Relaxed structures from a DFT study of WCl6 adsorbed on Si-terminated tetragonal WSi2(112)

They can include metastable forms and reference structures, such as a clean host or a free molecule. Learned potentials proposed many of the starting structures, and made any amorphous part.

A slab (Cl6Si60W25, net moment 1.7 μB), relaxed in rev-vdW-DF2 with the first 48 atoms held:
91
Lattice="12.8777 0 0 -3.2607 9.6582 0 0 0 27.5" pbc="T T F"
Si 3.079 3.092 6
Si 9.518 3.092 6
Si -0.154 6.311 6
Si 6.285 6.311 6
Si 3.051 9.531 6
Si 9.49 9.531 6
Si 5.51 2.3 6.67
Si 11.949 2.3 6.67
Si 2.276 5.519 6.67
Si 8.715 5.519 6.67
Si -0.957 8.739 6.67
Si 5.482 8.739 6.67
W 1.479 1.485 7.322
W 7.918 1.485 7.322
W 4.685 4.705 7.322
W 11.124 4.705 7.322
W 1.451 7.924 7.322
W 7.89 7.924 7.322
Si 3.887 0.671 7.973
Si 10.326 0.671 7.973
Si 0.654 3.89 7.973
Si 7.093 3.89 7.973
Si 3.86 7.109 7.973
Si 10.299 7.109 7.973
Si 3.085 3.098 8.643
Si 9.524 3.098 8.643
Si -0.148 6.317 8.643
Si 6.29 6.317 8.643
Si 3.057 9.537 8.643
Si 9.496 9.537 8.643
W 5.493 2.283 9.294
W 11.932 2.283 9.294
W 2.26 5.503 9.294
W 8.699 5.503 9.294
W -0.973 8.722 9.294
W 5.465 8.722 9.294
Si 1.462 1.468 9.946
Si 7.901 1.468 9.946
Si 4.668 4.688 9.946
Si 11.107 4.688 9.946
Si 1.435 7.907 9.946
Si 7.874 7.907 9.946
Si 3.893 0.676 10.616
Si 10.332 0.676 10.616
Si 0.66 3.896 10.616
Si 7.099 3.896 10.616
Si 3.866 7.115 10.616
Si 10.304 7.115 10.616
W 3.08 3.088 11.272
W 9.512 3.093 11.27
W -0.158 6.309 11.272
W 6.291 6.306 11.271
W 3.046 9.534 11.272
W 9.494 9.526 11.265
Si 5.503 2.297 11.875
Si 11.948 2.299 11.874
Si 2.27 5.519 11.859
Si 8.708 5.517 11.876
Si -0.968 8.74 11.877
Si 5.482 8.74 11.853
Si 1.464 1.454 12.77
Si 7.906 1.452 12.763
Si 4.673 4.68 12.762
Si 11.105 4.673 12.757
Si 1.442 7.889 12.757
Si 7.872 7.899 12.779
W 3.884 7.131 13.145
W 3.92 0.7 13.186
W 10.349 0.692 13.164
W 0.684 3.922 13.176
W 7.118 3.918 13.186
W 10.325 7.136 13.18
Si 9.522 3.042 13.89
Si 3.077 3.06 13.88
Si -0.143 6.248 13.888
Si 6.263 6.277 13.893
Si 3.057 9.458 13.897
Si 9.488 9.486 13.885
Si 5.707 2.202 14.369
Si 12.102 2.239 14.358
Si 2.51 5.44 14.437
Si 8.865 5.462 14.371
Si -0.716 8.613 14.371
Si 5.609 8.678 14.416
Cl 2.318 5.398 16.599
Cl 5.588 8.756 16.585
Cl 5.509 5.569 17.311
Cl 2.401 8.601 17.301
W 3.961 7.094 18.03
Cl 2.833 5.95 19.633
Cl 5.085 8.252 19.622

A slab (Cl6Si60W25, net moment 1.7 μB), relaxed in rev-vdW-DF2 with the first 48 atoms held:
91
Lattice="12.8777 0 0 -3.2607 9.6582 0 0 0 27.5" pbc="T T F"
Si 3.079 3.092 6
Si 9.518 3.092 6
Si -0.154 6.311 6
Si 6.285 6.311 6
Si 3.051 9.531 6
Si 9.49 9.531 6
Si 5.51 2.3 6.67
Si 11.949 2.3 6.67
Si 2.276 5.519 6.67
Si 8.715 5.519 6.67
Si -0.957 8.739 6.67
Si 5.482 8.739 6.67
W 1.479 1.485 7.322
W 7.918 1.485 7.322
W 4.685 4.705 7.322
W 11.124 4.705 7.322
W 1.451 7.924 7.322
W 7.89 7.924 7.322
Si 3.887 0.671 7.973
Si 10.326 0.671 7.973
Si 0.654 3.89 7.973
Si 7.093 3.89 7.973
Si 3.86 7.109 7.973
Si 10.299 7.109 7.973
Si 3.085 3.098 8.643
Si 9.524 3.098 8.643
Si -0.148 6.317 8.643
Si 6.29 6.317 8.643
Si 3.057 9.537 8.643
Si 9.496 9.537 8.643
W 5.493 2.283 9.294
W 11.932 2.283 9.294
W 2.26 5.503 9.294
W 8.699 5.503 9.294
W -0.973 8.722 9.294
W 5.465 8.722 9.294
Si 1.462 1.468 9.946
Si 7.901 1.468 9.946
Si 4.668 4.688 9.946
Si 11.107 4.688 9.946
Si 1.435 7.907 9.946
Si 7.874 7.907 9.946
Si 3.893 0.676 10.616
Si 10.332 0.676 10.616
Si 0.66 3.896 10.616
Si 7.099 3.896 10.616
Si 3.866 7.115 10.616
Si 10.304 7.115 10.616
W 3.074 3.093 11.275
W 9.524 3.086 11.263
W -0.152 6.308 11.272
W 6.277 6.315 11.268
W 3.054 9.527 11.272
W 9.487 9.529 11.269
Si 5.507 2.299 11.861
Si 11.937 2.302 11.878
Si 2.27 5.516 11.875
Si 8.716 5.518 11.87
Si -0.962 8.74 11.865
Si 5.474 8.738 11.875
Si 1.469 1.451 12.755
Si 7.895 1.462 12.789
Si 4.676 4.668 12.77
Si 11.108 4.673 12.769
Si 1.444 7.9 12.754
Si 7.87 7.893 12.754
W 7.119 3.915 13.149
W 3.91 0.691 13.166
W 10.352 0.698 13.18
W 0.687 3.919 13.186
W 3.885 7.14 13.187
W 10.324 7.139 13.165
Si 3.089 3.019 13.9
Si 9.515 3.052 13.883
Si -0.158 6.274 13.877
Si 6.29 6.263 13.887
Si 3.029 9.501 13.892
Si 9.502 9.464 13.882
Si -0.686 2.17 14.371
Si 2.485 5.413 14.368
Si 8.855 5.468 14.354
Si -0.744 8.634 14.439
Si 5.626 8.689 14.37
Si 5.673 2.253 14.453
Cl 5.764 2.418 16.544
Cl -1.204 8.363 16.619
Cl 1.976 8.656 17.236
Cl 2.358 1.877 17.316
W 3.508 0.124 18.183
Cl 4.747 1.318 19.677
Cl -0.862 8.639 19.771

A slab (Cl6Si60W25, net moment 1.7 μB), relaxed in rev-vdW-DF2 with the first 48 atoms held:
91
Lattice="12.8777 0 0 -3.2607 9.6582 0 0 0 27.5" pbc="T T F"
Si 3.079 3.092 6
Si 9.518 3.092 6
Si -0.154 6.311 6
Si 6.285 6.311 6
Si 3.051 9.531 6
Si 9.49 9.531 6
Si 5.51 2.3 6.67
Si 11.949 2.3 6.67
Si 2.276 5.519 6.67
Si 8.715 5.519 6.67
Si -0.957 8.739 6.67
Si 5.482 8.739 6.67
W 1.479 1.485 7.322
W 7.918 1.485 7.322
W 4.685 4.705 7.322
W 11.124 4.705 7.322
W 1.451 7.924 7.322
W 7.89 7.924 7.322
Si 3.887 0.671 7.973
Si 10.326 0.671 7.973
Si 0.654 3.89 7.973
Si 7.093 3.89 7.973
Si 3.86 7.109 7.973
Si 10.299 7.109 7.973
Si 3.085 3.098 8.643
Si 9.524 3.098 8.643
Si -0.148 6.317 8.643
Si 6.29 6.317 8.643
Si 3.057 9.537 8.643
Si 9.496 9.537 8.643
W 5.493 2.283 9.294
W 11.932 2.283 9.294
W 2.26 5.503 9.294
W 8.699 5.503 9.294
W -0.973 8.722 9.294
W 5.465 8.722 9.294
Si 1.462 1.468 9.946
Si 7.901 1.468 9.946
Si 4.668 4.688 9.946
Si 11.107 4.688 9.946
Si 1.435 7.907 9.946
Si 7.874 7.907 9.946
Si 3.893 0.676 10.616
Si 10.332 0.676 10.616
Si 0.66 3.896 10.616
Si 7.099 3.896 10.616
Si 3.866 7.115 10.616
Si 10.304 7.115 10.616
W 3.08 3.088 11.272
W 9.512 3.093 11.27
W -0.158 6.309 11.272
W 6.291 6.306 11.271
W 3.046 9.534 11.272
W 9.494 9.526 11.265
Si 5.502 2.297 11.875
Si 11.947 2.299 11.874
Si 2.27 5.519 11.859
Si 8.707 5.517 11.876
Si -0.968 8.74 11.877
Si 5.482 8.74 11.853
Si 1.464 1.454 12.77
Si 7.906 1.451 12.763
Si 4.673 4.679 12.762
Si 11.106 4.672 12.757
Si 1.442 7.888 12.757
Si 7.872 7.899 12.779
W 3.884 7.131 13.145
W 3.92 0.7 13.186
W 10.349 0.692 13.164
W 0.684 3.922 13.176
W 7.118 3.918 13.186
W 10.325 7.136 13.18
Si 9.522 3.041 13.89
Si 3.077 3.059 13.88
Si -0.143 6.247 13.889
Si 6.263 6.276 13.894
Si 3.057 9.457 13.898
Si 9.488 9.486 13.886
Si 5.709 2.199 14.369
Si 12.104 2.237 14.358
Si 2.512 5.439 14.437
Si 8.869 5.459 14.371
Si -0.714 8.611 14.371
Si 5.61 8.676 14.416
Cl 2.319 5.398 16.599
Cl 5.588 8.755 16.585
Cl 5.509 5.571 17.319
Cl 2.399 8.603 17.295
W 3.959 7.097 18.03
Cl 2.827 5.957 19.633
Cl 5.077 8.261 19.623

A slab (Cl6Si60W25, net moment 1.7 μB), relaxed in rev-vdW-DF2 with the first 48 atoms held:
91
Lattice="12.8777 0 0 -3.2607 9.6582 0 0 0 27.5" pbc="T T F"
Si 3.079 3.092 6
Si 9.518 3.092 6
Si -0.154 6.311 6
Si 6.285 6.311 6
Si 3.051 9.531 6
Si 9.49 9.531 6
Si 5.51 2.3 6.67
Si 11.949 2.3 6.67
Si 2.276 5.519 6.67
Si 8.715 5.519 6.67
Si -0.957 8.739 6.67
Si 5.482 8.739 6.67
W 1.479 1.485 7.322
W 7.918 1.485 7.322
W 4.685 4.705 7.322
W 11.124 4.705 7.322
W 1.451 7.924 7.322
W 7.89 7.924 7.322
Si 3.887 0.671 7.973
Si 10.326 0.671 7.973
Si 0.654 3.89 7.973
Si 7.093 3.89 7.973
Si 3.86 7.109 7.973
Si 10.299 7.109 7.973
Si 3.085 3.098 8.643
Si 9.524 3.098 8.643
Si -0.148 6.317 8.643
Si 6.29 6.317 8.643
Si 3.057 9.537 8.643
Si 9.496 9.537 8.643
W 5.493 2.283 9.294
W 11.932 2.283 9.294
W 2.26 5.503 9.294
W 8.699 5.503 9.294
W -0.973 8.722 9.294
W 5.465 8.722 9.294
Si 1.462 1.468 9.946
Si 7.901 1.468 9.946
Si 4.668 4.688 9.946
Si 11.107 4.688 9.946
Si 1.435 7.907 9.946
Si 7.874 7.907 9.946
Si 3.893 0.676 10.616
Si 10.332 0.676 10.616
Si 0.66 3.896 10.616
Si 7.099 3.896 10.616
Si 3.866 7.115 10.616
Si 10.304 7.115 10.616
W 3.08 3.088 11.273
W 9.512 3.093 11.27
W -0.158 6.309 11.272
W 6.291 6.306 11.271
W 3.046 9.534 11.272
W 9.494 9.526 11.265
Si 5.502 2.297 11.875
Si 11.947 2.299 11.874
Si 2.27 5.519 11.859
Si 8.707 5.517 11.876
Si -0.968 8.74 11.877
Si 5.482 8.74 11.853
Si 1.465 1.454 12.77
Si 7.906 1.452 12.763
Si 4.673 4.68 12.763
Si 11.105 4.673 12.757
Si 1.442 7.888 12.757
Si 7.872 7.899 12.779
W 3.884 7.131 13.145
W 3.92 0.7 13.186
W 10.349 0.692 13.164
W 0.684 3.923 13.176
W 7.118 3.918 13.186
W 10.325 7.136 13.18
Si 9.522 3.041 13.89
Si 3.077 3.059 13.88
Si -0.143 6.247 13.888
Si 6.263 6.277 13.894
Si 3.057 9.458 13.897
Si 9.488 9.486 13.886
Si 5.709 2.2 14.369
Si 12.104 2.237 14.358
Si 2.51 5.44 14.437
Si 8.869 5.459 14.371
Si -0.714 8.611 14.371
Si 5.609 8.677 14.416
Cl 2.316 5.401 16.598
Cl 5.585 8.759 16.585
Cl 5.502 5.579 17.329
Cl 2.391 8.61 17.282
W 3.949 7.107 18.029
Cl 2.811 5.973 19.632
Cl 5.061 8.277 19.622

A slab (Cl6Si60W25, net moment 1.7 μB), relaxed in rev-vdW-DF2 with the first 48 atoms held:
91
Lattice="12.8777 0 0 -3.2607 9.6582 0 0 0 27.5" pbc="T T F"
Si 3.079 3.092 6
Si 9.518 3.092 6
Si -0.154 6.311 6
Si 6.285 6.311 6
Si 3.051 9.531 6
Si 9.49 9.531 6
Si 5.51 2.3 6.67
Si 11.949 2.3 6.67
Si 2.276 5.519 6.67
Si 8.715 5.519 6.67
Si -0.957 8.739 6.67
Si 5.482 8.739 6.67
W 1.479 1.485 7.322
W 7.918 1.485 7.322
W 4.685 4.705 7.322
W 11.124 4.705 7.322
W 1.451 7.924 7.322
W 7.89 7.924 7.322
Si 3.887 0.671 7.973
Si 10.326 0.671 7.973
Si 0.654 3.89 7.973
Si 7.093 3.89 7.973
Si 3.86 7.109 7.973
Si 10.299 7.109 7.973
Si 3.085 3.098 8.643
Si 9.524 3.098 8.643
Si -0.148 6.317 8.643
Si 6.29 6.317 8.643
Si 3.057 9.537 8.643
Si 9.496 9.537 8.643
W 5.493 2.283 9.294
W 11.932 2.283 9.294
W 2.26 5.503 9.294
W 8.699 5.503 9.294
W -0.973 8.722 9.294
W 5.465 8.722 9.294
Si 1.462 1.468 9.946
Si 7.901 1.468 9.946
Si 4.668 4.688 9.946
Si 11.107 4.688 9.946
Si 1.435 7.907 9.946
Si 7.874 7.907 9.946
Si 3.893 0.676 10.616
Si 10.332 0.676 10.616
Si 0.66 3.896 10.616
Si 7.099 3.896 10.616
Si 3.866 7.115 10.616
Si 10.304 7.115 10.616
W 3.085 3.087 11.271
W 9.514 3.09 11.272
W -0.16 6.315 11.272
W 6.289 6.306 11.265
W 3.046 9.532 11.27
W 9.491 9.527 11.273
Si 5.502 2.298 11.876
Si 11.942 2.3 11.859
Si 2.277 5.521 11.853
Si 8.704 5.521 11.877
Si -0.964 8.736 11.875
Si 5.481 8.738 11.874
Si 1.468 1.46 12.762
Si 7.9 1.453 12.757
Si 4.666 4.679 12.779
Si 11.114 4.669 12.757
Si 1.439 7.89 12.763
Si 7.876 7.892 12.77
W 0.678 3.912 13.145
W 3.912 0.699 13.186
W 10.356 0.703 13.176
W 7.119 3.917 13.18
W 3.883 7.131 13.163
W 10.331 7.139 13.186
Si 9.529 3.028 13.888
Si 3.057 3.057 13.894
Si -0.148 6.238 13.897
Si 6.282 6.266 13.885
Si 3.056 9.48 13.89
Si 9.489 9.498 13.88
Si -0.694 2.22 14.436
Si 5.662 2.241 14.372
Si 8.958 5.392 14.371
Si 2.404 5.457 14.416
Si -0.758 8.639 14.369
Si 5.637 8.676 14.358
Cl 11.992 2.178 16.598
Cl 2.384 5.537 16.584
Cl 2.305 2.351 17.31
Cl -0.805 5.382 17.299
W 0.757 3.876 18.028
Cl -0.371 2.733 19.632
Cl 1.879 5.036 19.621
